Relaxed crystal structures

Cs2CrF4 (Cmce), relaxed in r2SCAN+U:
{"group": "Cmce", "cell": {"a": 14.135, "b": 6.334, "c": 6.334}, "sites": [["Cr", "4a", 0, 0, 0], ["Cs", "8d", 0.3552, 0, 0], ["F", "8d", 0.1411, 0, 0], ["F", "8f", 0, 0.2212, 0.2212]]}

MnCrF7 (Imma), relaxed in r2SCAN+U:
{"group": "Imma", "cell": {"a": 7.123, "b": 10.378, "c": 6.293}, "sites": [["Cr", "4c", 0.25, 0.25, 0.25], ["Mn", "4b", 0, 0, 0.5], ["F", "4e", 0, 0.25, 0.1462], ["F", "8h", 0, 0.4681, 0.7725], ["F", "16j", 0.1842, 0.3762, 0.46]]}

LiCrF3 (Cc), relaxed in r2SCAN+U:
{"group": "Cc", "cell": {"a": 9.085, "b": 5.219, "c": 7.256, "beta": 138.78}, "sites": [["Cr", "4a", 0, -0.0098, 0], ["Li", "4a", 0.5736, -0.0175, 0.8785], ["F", "4a", -0.0075, 0.167, 0.2403], ["F", "4a", 0.3324, 0.2216, 0.23], ["F", "4a", 0.128, 0.6547, 0.1913]]}

CrMoF7 (C2/c), relaxed in r2SCAN+U:
{"group": "C2/c", "cell": {"a": 13.129, "b": 6.792, "c": 7.246, "beta": 123.29}, "sites": [["Cr", "4a", 0, 0, 0], ["Mo", "4c", 0.25, 0.25, 0], ["F", "4e", 0, 0.086, 0.25], ["F", "8f", 0.115, 0.198, 0.677], ["F", "8f", 0.1302, 0.1826, 0.0784], ["F", "8f", 0.204, 0.484, 0.4654]]}

CaCrF4 (Fddd), relaxed in r2SCAN+U:
{"group": "Fddd", "origin": 2, "cell": {"a": 6.955, "b": 8.349, "c": 10.769}, "sites": [["Ca", "8a", 0.125, 0.125, 0.125], ["Cr", "8b", 0.125, 0.125, 0.625], ["F", "32h", 0.09, 0.3471, 0.9955]]}

MgCrF4 (Cc), relaxed in r2SCAN+U:
{"group": "Cc", "cell": {"a": 6.533, "b": 9.268, "c": 5.568, "beta": 123.17}, "sites": [["Mg", "4a", 0, 0.1262, 0], ["Cr", "4a", 0.0024, 0.3774, 0.5062], ["F", "4a", 0.1172, 0.0251, 0.7908], ["F", "4a", 0.1624, 0.4715, 0.3106], ["F", "4a", 0.3362, 0.2204, 0.1932], ["F", "4a", 0.3781, 0.2695, 0.7071]]}

BaCrF4 (R-3), relaxed in r2SCAN+U:
{"group": "R-3", "cell": {"a": 12.018, "c": 7.59}, "sites": [["Cr", "9e", 0.5, 0, 0], ["Ba", "9d", 0.5, 0, 0.5], ["F", "18f", -0.2027, -0.0793, 0.1503], ["F", "18f", -0.259, -0.2667, 0.4338]]}
